Relaxed crystal structures

KNaLa2O4 (I-4m2), relaxed in r2SCAN:
{"group": "I-4m2", "cell": {"a": 4.958, "c": 11.246}, "sites": [["La", "2a", 0, 0, 0], ["La", "2c", 0, 0.5, 0.25], ["K", "2b", 0, 0, 0.5], ["Na", "2d", 0, 0.5, 0.75], ["O", "4e", 0, 0, 0.2166], ["O", "4f", 0, 0.5, 0.0365]]}

NaLa(O2)2 (I-42d), relaxed in r2SCAN:
{"group": "I-42d", "cell": {"a": 6.495, "c": 8.594}, "sites": [["La", "4a", 0, 0, 0], ["Na", "4b", 0, 0, 0.5], ["O", "16e", 0.1964, 0.186, 0.1973]]}

KLa2NbO6 (P-31m), relaxed in r2SCAN:
{"group": "P-31m", "cell": {"a": 6.068, "c": 6.667}, "sites": [["La", "2c", "1/3", "2/3", 0], ["Nb", "1a", 0, 0, 0], ["K", "1b", 0, 0, 0.5], ["O", "6k", 0.2827, 0, 0.1574]]}

NaLa(O2)2 (I41/a), relaxed in r2SCAN:
{"group": "I4_1/a", "origin": 1, "cell": {"a": 5.641, "c": 10.643}, "sites": [["La", "4a", 0, 0, 0], ["Na", "4b", 0, 0, 0.5], ["O", "16f", 0.1132, 0.0651, 0.2195]]}

KLaO2 (P63/mmc), relaxed in r2SCAN:
{"group": "P6_3/mmc", "cell": {"a": 3.564, "c": 13.053}, "sites": [["K", "2a", 0, 0, 0], ["La", "2d", "1/3", "2/3", 0.75], ["O", "4f", "1/3", "2/3", 0.1462]]}
